Relaxed structures from a DFT study of Na on Ga's site at the threading screw (c-type) dislocation in GaN (P63mc)

They can include metastable forms and reference structures, such as a clean host or a free molecule. Learned potentials proposed many of the starting structures, and made any amorphous part.

The defect in the dipole's cell (Ga335N336Na, charge -2), relaxed in r2SCAN:
672
Lattice="17.5781 -19.2567 2.5678 20.6375 19.2567 -2.5087 0 0 10.3674" pbc="T T T"
N 15.379 13.299 -1.397
N 16.964 10.534 -1.338
N 23.31 10.563 -1.301
N 24.893 13.332 -1.294
N 20.137 10.552 -1.241
N 18.548 13.311 -1.195
N 21.722 13.324 -1.165
N 20.118 16.084 -0.961
N 23.293 16.094 -0.998
Ga 13.747 8.703 -0.913
Ga 26.518 8.726 -0.888
Ga 15.344 11.457 -0.801
Ga 15.34 5.952 -0.651
Ga 24.931 5.973 -0.668
Ga 16.939 8.705 -0.679
Ga 23.33 8.722 -0.662
Ga 24.924 11.476 -0.733
Ga 20.134 8.718 -0.592
Ga 18.535 11.461 -0.62
Ga 21.731 11.469 -0.597
Ga 16.933 14.211 -0.583
Ga 18.537 5.966 -0.498
Ga 21.73 5.98 -0.498
Ga 20.126 14.214 -0.468
Ga 23.32 14.222 -0.514
N 4.252 3.242 -0.259
Ga 16.946 3.215 -0.315
Ga 20.129 3.227 -0.259
Ga 23.295 3.246 -0.312
Ga 18.513 16.962 -0.262
Ga 21.701 16.967 -0.238
N 32.75 3.209 -0.053
Ga 12.197 0.461 0.025
Ga 15.383 0.468 0.001
Ga 18.566 0.472 0.018
Ga 21.736 0.486 0.034
Ga 24.878 0.516 0.02
N 7.496 3.23 0.057
N 9.263 0.388 0.234
Ga 2.63 2.289 0.218
Ga 17.009 -2.282 0.332
Ga 5.827 2.286 0.348
Ga 34.417 2.271 0.327
Ga 23.387 -2.26 0.398
N 28.243 -3.173 0.489
Ga 13.826 -2.285 0.486
N 9.051 5.951 0.503
N 31.194 5.957 0.462
Ga 26.555 -2.233 0.633
Ga 31.133 2.333 0.669
N 10.617 8.704 0.699
N 29.648 8.732 0.724
Ga 24.98 -5.013 0.793
N 8.948 -3.146 0.776
N 10.736 3.215 0.81
N 29.417 3.167 0.779
Ga 32.839 5.02 0.797
N 7.429 -5.925 0.917
Ga 12.243 -5.027 0.908
Ga 10.634 -2.248 0.939
Ga 9.049 2.384 0.873
Ga 7.392 5.032 0.871
N 28.028 5.977 0.923
N 12.217 5.945 0.977
N 13.789 8.697 1.042
Ga 10.648 -7.777 1.135
Ga 26.569 -7.777 1.084
N 31.377 -3.167 1.134
N 26.471 8.74 1.068
Ga 28.151 -4.989 1.189
Ga 8.984 7.782 1.151
N 15.39 11.437 1.152
N 24.895 11.5 1.223
N 5.814 -3.165 1.312
Ga 29.648 4.974 1.292
N 15.366 5.921 1.306
N 24.883 5.959 1.288
N 16.96 8.686 1.275
N 23.306 8.724 1.293
N 18.553 11.461 1.333
Ga 29.738 -7.783 1.447
Ga 9.062 -4.99 1.361
N 13.795 3.138 1.445
N 26.44 3.169 1.384
Ga 10.579 5.025 1.393
N 20.133 8.707 1.362
N 21.723 11.481 1.356
N 16.98 14.217 1.37
N 23.309 14.254 1.44
Ga 7.476 -7.778 1.494
N 34.524 -3.175 1.501
Ga 29.731 -2.185 1.522
N 18.543 5.934 1.457
N 21.717 5.951 1.457
Ga 12.16 7.789 1.54
Ga 28.104 7.793 1.533
N 20.14 14.236 1.485
N 16.963 3.167 1.642
N 23.3 3.188 1.645
Ga 13.753 10.54 1.647
Ga 31.325 -5.027 1.676
N 7.163 -0.374 1.66
N 28.22 0.347 1.741
N 20.137 3.181 1.697
Ga 26.519 10.561 1.715
N 18.554 16.994 1.692
N 21.718 17.002 1.717
Ga 5.876 -5.035 1.781
N 1.026 -0.408 1.837
N 4.166 -0.391 1.798
N 32.879 -0.376 1.827
Ga 26.516 5.046 1.818
Ga 15.343 7.784 1.844
Ga 15.369 13.257 1.834
Ga 7.397 -2.257 1.887
N 36.069 -0.41 1.891
Ga 28.1 2.299 1.879
Ga 13.748 5.029 1.875
Ga 24.928 7.806 1.852
Ga 16.949 10.527 1.892
Ga 23.333 10.557 1.928
Ga 24.928 13.316 1.934
N 12.249 0.29 1.981
N 15.41 0.395 1.957
N 18.583 0.419 1.975
N 21.766 0.427 1.993
N 24.964 0.415 1.989
Ga 18.542 7.791 2.004
Ga 21.736 7.805 2.009
Ga 20.14 10.546 1.989
Ga 18.544 13.285 2.034
Ga 32.902 -2.286 2.122
N 29.529 -0.276 2.06
Ga 12.228 2.218 2.06
Ga 16.946 5.043 2.107
Ga 23.332 5.061 2.102
Ga 21.733 13.301 2.064
N 18.613 -16.021 2.233
Ga 4.248 -2.281 2.181
N 2.626 2.352 2.174
Ga 20.142 5.053 2.177
Ga 23.322 16.057 2.229
N 15.39 -16.026 2.272
N 17.016 -2.336 2.287
N 20.207 -2.325 2.275
Ga 8.805 0.34 2.307
Ga 15.377 2.288 2.327
Ga 24.924 2.32 2.311
N 5.808 2.379 2.297
N 34.464 2.352 2.282
Ga 20.128 16.044 2.267
N 13.837 -2.361 2.438
N 23.411 -2.322 2.36
Ga 18.558 2.301 2.412
Ga 21.742 2.311 2.42
N 17.003 -13.287 2.484
N 20.215 -13.282 2.501
N 18.614 -5.069 2.491
N 21.812 -5.061 2.543
N 13.784 -13.29 2.622
N 18.611 -10.546 2.599
N 17.012 -7.811 2.628
N 20.214 -7.804 2.618
N 15.42 -5.079 2.587
N 26.645 -2.346 2.615
Ga 2.599 0.462 2.576
Ga 5.716 0.472 2.579
Ga 34.475 0.454 2.646
Ga 37.651 0.456 2.642
Ga 31.368 0.559 2.642
N 31.267 2.438 2.635
N 23.427 -13.288 2.688
N 15.404 -10.551 2.672
N 21.817 -10.544 2.682
Ga 17.006 -0.452 2.71
Ga 20.185 -0.442 2.719
Ga 17.004 -16.97 2.775
N 13.813 -7.815 2.792
N 23.414 -7.799 2.76
N 25.009 -5.05 2.75
Ga 13.845 -0.46 2.759
Ga 23.376 -0.427 2.753
Ga 26.587 -0.423 2.771
N 8.963 2.268 2.828
N 7.422 5.06 2.825
N 32.85 5.109 2.751
N 12.197 -10.538 2.901
N 25.016 -10.549 2.918
N 12.233 -5.091 2.86
N 10.68 -2.422 2.899
Ga 18.603 -14.22 3.043
N 26.602 -7.798 3.041
Ga 18.619 -3.199 2.987
Ga 21.808 -3.185 3.028
Ga 4.203 3.213 2.966
Ga 15.404 -14.227 3.095
Ga 21.792 -14.219 3.139
N 10.608 -7.772 3.094
N 28.202 -5.064 3.148
Ga 15.445 -3.211 3.072
Ga 10.716 -0.537 3.109
N 9.03 7.767 3.11
Ga 17.013 -11.473 3.224
Ga 20.201 -11.464 3.233
Ga 17.029 -5.961 3.206
Ga 20.212 -5.948 3.188
Ga 25.007 -3.161 3.208
Ga 32.906 3.226 3.162
Ga 15.429 -8.724 3.336
Ga 18.614 -8.712 3.254
Ga 21.799 -8.704 3.324
Ga 23.394 -5.937 3.319
N 9.01 -4.992 3.322
Ga 7.377 3.179 3.268
N 29.615 5.06 3.274
Ga 13.819 -11.478 3.369
Ga 23.384 -11.465 3.401
N 29.784 -7.8 3.404
Ga 13.853 -5.978 3.383
Ga 12.302 -3.244 3.366
N 10.625 4.971 3.355
Ga 24.975 -8.707 3.541
N 7.431 -7.754 3.452
N 29.93 -2.49 3.467
N 12.201 7.752 3.498
N 28.058 7.807 3.492
Ga 12.235 -8.715 3.564
Ga 26.559 -5.945 3.611
N 31.417 -5.095 3.624
N 13.788 10.526 3.603
Ga 10.634 -11.489 3.664
Ga 10.654 -5.942 3.724
N 5.845 -4.98 3.74
Ga 28.19 -3.225 3.712
Ga 8.978 5.927 3.728
Ga 31.277 5.945 3.675
N 26.484 10.568 3.671
N 7.431 -2.173 3.846
N 27.943 2.246 3.835
N 13.792 4.986 3.832
N 26.448 5.04 3.774
N 15.373 7.763 3.8
N 24.891 7.803 3.808
N 16.966 10.53 3.846
N 15.383 13.29 3.786
Ga 9.06 -8.707 3.895
Ga 28.149 -8.709 3.872
Ga 29.604 3.241 3.899
Ga 10.571 8.703 3.926
N 20.14 10.548 3.942
N 23.312 10.562 3.882
N 24.896 13.329 3.89
Ga 29.747 -5.962 4.032
Ga 9.079 -3.171 3.98
N 12.24 2.177 4.004
Ga 10.564 3.138 4.003
N 18.55 7.778 3.957
N 21.722 7.795 3.963
Ga 29.697 8.711 3.957
N 18.555 13.301 3.988
N 21.725 13.321 4.019
Ga 7.477 -5.937 4.144
N 32.997 -2.28 4.069
N 4.258 -2.233 4.137
Ga 29.733 -0.695 4.11
N 16.962 5.012 4.062
N 20.134 5.028 4.13
N 23.298 5.041 4.056
Ga 12.152 5.934 4.204
Ga 28.096 5.975 4.155
N 20.125 16.078 4.223
N 23.296 16.092 4.185
N 15.379 2.247 4.281
N 24.863 2.284 4.263
Ga 13.748 8.701 4.271
Ga 26.522 8.724 4.298
Ga 31.393 -3.302 4.38
N 18.553 2.266 4.366
N 21.72 2.276 4.373
Ga 15.346 11.451 4.383
Ga 5.896 -3.18 4.536
N 2.652 0.502 4.529
N 5.854 0.535 4.512
Ga 15.342 5.951 4.533
Ga 24.926 5.981 4.521
Ga 16.94 8.702 4.505
Ga 23.332 8.723 4.523
Ga 24.926 11.473 4.451
N 31.336 0.396 4.586
N 34.512 0.49 4.597
N 37.685 0.494 4.595
Ga 26.506 3.253 4.599
Ga 20.137 8.715 4.592
Ga 18.539 11.454 4.565
Ga 21.733 11.467 4.587
Ga 16.941 14.195 4.601
N 17.017 -16.914 4.731
Ga 34.528 -3.233 4.724
N 13.777 -0.508 4.715
N 16.977 -0.489 4.665
N 20.158 -0.48 4.673
N 23.316 -0.476 4.706
N 26.409 -0.474 4.733
Ga 13.741 3.2 4.668
Ga 18.54 5.963 4.686
Ga 21.734 5.976 4.687
Ga 20.129 14.21 4.716
Ga 23.322 14.22 4.67
N 18.602 -3.224 4.942
Ga 7.508 -0.407 4.899
Ga 28.027 0.535 4.934
N 4.258 3.243 4.924
Ga 16.951 3.214 4.869
Ga 20.142 3.226 4.925
Ga 23.326 3.243 4.87
Ga 18.519 16.954 4.921
Ga 21.704 16.964 4.946
N 18.609 -14.171 4.997
N 15.395 -3.23 5.028
N 21.808 -3.219 4.985
Ga 4.259 -0.451 5.032
Ga 32.912 -0.514 5.042
N 15.409 -14.171 5.05
N 21.804 -14.165 5.093
N 20.216 -5.96 5.142
Ga 1.058 -0.46 5.066
Ga 36.088 -0.468 5.119
N 10.466 -0.406 5.089
N 32.881 3.251 5.088
N 17.011 -11.437 5.178
N 20.213 -11.435 5.187
N 18.614 -8.699 5.207
N 17.009 -5.964 5.16
N 25.024 -3.208 5.169
Ga 12.198 0.46 5.209
Ga 15.385 0.467 5.185
Ga 18.57 0.472 5.203
Ga 21.744 0.486 5.22
Ga 24.891 0.523 5.206
N 7.499 3.231 5.24
N 13.809 -11.432 5.324
N 15.409 -8.7 5.29
N 21.818 -8.701 5.279
N 13.799 -5.96 5.34
N 23.423 -5.958 5.276
N 12.169 -3.206 5.33
N 23.412 -11.447 5.355
N 9.264 0.388 5.418
Ga 2.639 2.289 5.402
Ga 15.421 -16.055 5.492
Ga 18.603 -16.048 5.459
N 12.201 -8.696 5.52
N 25.016 -8.716 5.498
Ga 17.01 -2.283 5.515
Ga 20.2 -2.275 5.502
Ga 5.831 2.286 5.532
Ga 34.478 2.276 5.526
N 10.604 -11.451 5.621
N 26.619 -5.958 5.57
Ga 23.391 -2.254 5.586
N 31.238 5.974 5.627
Ga 17.009 -13.301 5.712
Ga 20.193 -13.294 5.729
N 10.592 -5.934 5.684
Ga 18.614 -5.032 5.72
N 28.245 -3.176 5.67
Ga 13.826 -2.285 5.67
Ga 31.326 2.22 5.698
N 9.052 5.952 5.687
Ga 18.607 -10.543 5.829
N 28.196 -8.728 5.829
Ga 20.207 -7.783 5.848
Ga 15.428 -5.039 5.817
Ga 21.803 -5.021 5.772
Ga 26.575 -2.204 5.824
N 29.612 3.208 5.842
Ga 13.824 -13.297 5.852
Ga 23.376 -13.3 5.914
Ga 15.422 -10.547 5.902
Ga 21.794 -10.539 5.911
N 9.018 -8.697 5.853
Ga 17.02 -7.79 5.858
N 10.618 8.705 5.882
N 29.652 8.727 5.913
Ga 13.832 -7.794 6.021
Ga 23.393 -7.778 5.988
N 29.789 -5.958 5.989
Ga 24.986 -5.002 5.977
N 8.949 -3.147 5.959
N 10.738 3.216 5.994
Ga 32.867 5.013 5.996
Ga 12.232 -10.549 6.123
Ga 24.978 -10.549 6.145
N 7.43 -5.925 6.101
Ga 12.243 -5.027 6.092
Ga 10.635 -2.248 6.123
Ga 9.051 2.384 6.057
Ga 7.394 5.033 6.055
N 28.033 5.972 6.09
N 12.219 5.946 6.16
N 13.789 8.697 6.226
Ga 10.648 -7.777 6.32
Ga 26.568 -7.776 6.268
N 31.39 -3.188 6.312
Ga 8.985 7.782 6.335
N 26.478 8.735 6.251
N 15.39 11.437 6.336
Ga 28.15 -4.991 6.374
N 24.896 11.498 6.406
Ga 9.063 -4.99 6.545
N 5.816 -3.165 6.495
N 26.502 3.173 6.547
Ga 29.704 5.024 6.512
N 15.367 5.921 6.49
N 24.896 5.954 6.476
N 16.961 8.686 6.459
N 20.135 8.706 6.546
N 23.309 8.721 6.476
N 18.553 11.461 6.518
N 21.724 11.48 6.54
Ga 29.737 -7.786 6.631
N 13.797 3.138 6.629
Ga 10.58 5.026 6.577
N 18.546 5.933 6.641
N 21.724 5.948 6.641
N 16.979 14.218 6.556
N 23.309 14.254 6.624
Ga 7.477 -7.777 6.679
N 34.543 -3.201 6.68
Ga 29.742 -2.214 6.706
Ga 12.161 7.79 6.724
Ga 28.109 7.783 6.736
N 20.139 14.236 6.67
N 7.165 -0.374 6.844
N 16.967 3.167 6.826
N 23.334 3.182 6.825
Ga 13.753 10.541 6.831
Ga 31.328 -5.039 6.86
N 28.283 0.352 6.881
N 20.149 3.18 6.88
Ga 26.52 10.558 6.9
N 18.548 16.994 6.876
N 21.715 17.003 6.901
Ga 5.877 -5.035 6.965
N 32.933 -0.455 6.996
N 1.032 -0.411 7.021
N 4.169 -0.392 6.982
Ga 26.537 5.047 7.017
Ga 15.344 7.785 7.028
Ga 24.932 7.804 7.038
Ga 15.368 13.258 7.018
Ga 7.398 -2.257 7.07
N 36.086 -0.421 7.075
N 15.412 0.396 7.141
Ga 28.132 2.287 7.126
Ga 13.749 5.029 7.058
Ga 16.949 10.527 7.076
Ga 23.334 10.556 7.112
Ga 24.927 13.315 7.118
N 29.553 -0.314 7.217
N 12.25 0.29 7.164
N 18.587 0.42 7.159
N 21.775 0.427 7.177
N 24.98 0.417 7.166
Ga 12.229 2.219 7.243
Ga 18.544 7.791 7.188
Ga 21.739 7.803 7.193
Ga 20.14 10.545 7.173
Ga 18.542 13.287 7.218
Ga 21.732 13.302 7.248
Ga 32.922 -2.331 7.312
Ga 16.948 5.043 7.291
Ga 23.341 5.056 7.287
N 15.429 -16.02 7.447
N 18.628 -16.018 7.414
Ga 4.25 -2.282 7.365
N 2.635 2.351 7.358
Ga 20.146 5.052 7.361
Ga 23.319 16.057 7.412
N 17.017 -2.335 7.47
N 20.21 -2.323 7.458
N 23.415 -2.318 7.544
Ga 8.806 0.341 7.491
Ga 15.38 2.289 7.51
Ga 24.967 2.316 7.518
N 31.508 2.266 7.544
N 34.528 2.336 7.476
N 5.812 2.379 7.481
Ga 20.123 16.046 7.451
N 13.837 -2.36 7.622
Ga 18.565 2.302 7.595
Ga 21.76 2.312 7.602
N 17.012 -13.283 7.666
N 20.22 -13.28 7.684
N 18.616 -5.067 7.674
N 21.814 -5.058 7.726
N 13.802 -13.281 7.808
N 18.614 -10.544 7.782
N 17.014 -7.809 7.812
N 20.216 -7.802 7.802
N 15.421 -5.077 7.77
N 26.656 -2.308 7.796
Ga 34.482 0.44 7.821
Ga 2.602 0.462 7.76
Ga 5.718 0.472 7.763
Ga 31.407 0.478 7.792
Ga 37.657 0.454 7.825
N 23.429 -13.286 7.872
N 15.409 -10.546 7.856
N 21.819 -10.541 7.865
N 23.416 -7.795 7.943
N 25.014 -5.04 7.932
Ga 13.846 -0.46 7.942
Ga 17.008 -0.451 7.894
Ga 20.19 -0.441 7.903
Ga 23.388 -0.422 7.938
Ga 17.026 -16.97 7.959
N 13.815 -7.812 7.974
N 12.232 -5.091 8.044
Ga 26.622 -0.358 7.986
N 8.965 2.269 8.012
N 7.424 5.06 8.009
N 32.857 5.072 7.953
N 12.202 -10.532 8.079
N 25.017 -10.548 8.102
N 10.68 -2.422 8.083
Ga 18.609 -14.219 8.227
N 26.602 -7.796 8.224
Ga 18.621 -3.198 8.171
Ga 21.812 -3.182 8.212
Ga 4.208 3.213 8.151
Ga 15.418 -14.225 8.279
Ga 21.795 -14.218 8.323
N 10.608 -7.772 8.278
N 28.199 -5.059 8.333
Ga 15.446 -3.21 8.255
Ga 10.716 -0.537 8.293
Ga 32.903 3.169 8.327
N 9.031 7.768 8.293
Ga 17.016 -11.47 8.407
Ga 20.204 -11.463 8.417
Ga 18.616 -8.71 8.437
Ga 17.03 -5.96 8.389
Ga 20.213 -5.947 8.371
Ga 25.021 -3.144 8.387
N 29.623 5.193 8.393
Ga 15.431 -8.721 8.52
Ga 21.8 -8.701 8.507
Ga 23.398 -5.931 8.502
N 9.01 -4.992 8.506
Ga 12.302 -3.244 8.55
Ga 7.379 3.179 8.452
N 10.625 4.971 8.539
Ga 13.825 -11.472 8.553
Ga 23.385 -11.464 8.585
N 7.431 -7.755 8.636
N 29.783 -7.798 8.588
Ga 13.854 -5.976 8.567
N 29.93 -2.5 8.648
Ga 12.238 -8.711 8.747
Ga 24.976 -8.705 8.725
N 12.202 7.753 8.682
N 28.043 7.818 8.687
Ga 26.559 -5.942 8.796
N 31.418 -5.096 8.809
N 13.789 10.529 8.787
Ga 10.649 -11.481 8.858
Ga 10.653 -5.941 8.909
N 5.845 -4.981 8.924
Ga 28.187 -3.214 8.893
Na 29.83 3.049 8.927
Ga 8.978 5.928 8.911
Ga 31.256 5.946 8.854
N 26.479 10.574 8.855
N 7.43 -2.173 9.03
N 27.69 2.038 8.982
N 13.792 4.987 9.016
N 26.453 5.024 8.971
N 15.373 7.765 8.984
N 24.887 7.801 8.992
Ga 9.06 -8.709 9.081
Ga 28.149 -8.708 9.055
N 18.548 7.781 9.141
N 21.718 7.798 9.146
Ga 10.572 8.704 9.11
Ga 29.697 8.704 9.13
Ga 29.745 -5.959 9.214
Ga 9.078 -3.171 9.164
N 12.239 2.177 9.188
Ga 10.563 3.139 9.186
N 16.96 5.014 9.245
N 23.291 5.043 9.239
Ga 7.476 -5.938 9.328
N 32.988 -2.279 9.264
N 4.256 -2.233 9.321
Ga 29.708 -0.692 9.279
N 20.13 5.03 9.314
Ga 28.135 5.943 9.318
Ga 12.151 5.934 9.387
N 15.376 2.248 9.464
N 18.544 2.266 9.548
N 24.804 2.278 9.461
Ga 31.386 -3.3 9.567
N 21.696 2.275 9.553
Ga 5.895 -3.18 9.72
N 2.646 0.502 9.713
N 5.85 0.535 9.696
N 16.973 -0.489 9.848
N 31.278 0.405 9.762
N 34.483 0.485 9.781
N 37.671 0.494 9.78
Ga 26.496 3.217 9.791
N 17.041 -16.917 9.915
Ga 34.519 -3.226 9.912
N 13.775 -0.508 9.898
N 20.151 -0.482 9.856
N 23.301 -0.483 9.89
Ga 13.739 3.201 9.851
N 26.368 -0.534 9.953
N 18.6 -3.225 10.126
Ga 7.505 -0.407 10.083
Ga 27.98 0.501 10.135
N 15.419 -14.173 10.235
N 18.614 -14.171 10.182
N 15.394 -3.229 10.212
N 21.803 -3.223 10.169
Ga 1.049 -0.458 10.249
Ga 32.862 -0.481 10.222
Ga 4.255 -0.45 10.215
N 21.807 -14.165 10.277
N 17.009 -5.964 10.344
N 20.214 -5.962 10.326
N 25.009 -3.231 10.348
Ga 36.069 -0.465 10.299
N 10.465 -0.406 10.273
N 17.014 -11.437 10.361
N 20.214 -11.435 10.37
N 18.614 -8.7 10.391
N 13.813 -11.437 10.508
N 23.413 -11.447 10.539
N 15.41 -8.701 10.474
N 21.817 -8.703 10.462
N 13.801 -5.957 10.523
N 23.419 -5.965 10.458
N 12.168 -3.205 10.513
Ga 18.614 -16.048 10.644
Ga 15.446 -16.057 10.681
N 12.208 -8.687 10.703
N 25.017 -8.716 10.682
Ga 20.198 -2.276 10.685
N 10.631 -11.428 10.811
N 26.619 -5.958 10.755
Ga 17.012 -13.3 10.896
Ga 20.196 -13.293 10.913
N 10.592 -5.933 10.868
Ga 18.613 -5.033 10.904
Ga 13.822 -13.308 11.03
Ga 18.609 -10.543 11.013
N 9.018 -8.695 11.037
N 28.197 -8.727 11.013
Ga 17.02 -7.791 11.042
Ga 20.207 -7.784 11.032
Ga 15.429 -5.037 11
Ga 21.801 -5.024 10.955
Ga 23.378 -13.3 11.098
Ga 15.423 -10.55 11.085
Ga 21.794 -10.54 11.094
Ga 13.836 -7.789 11.205
Ga 23.392 -7.782 11.172
N 29.79 -5.954 11.172
Ga 12.243 -10.539 11.31
Ga 24.979 -10.549 11.329
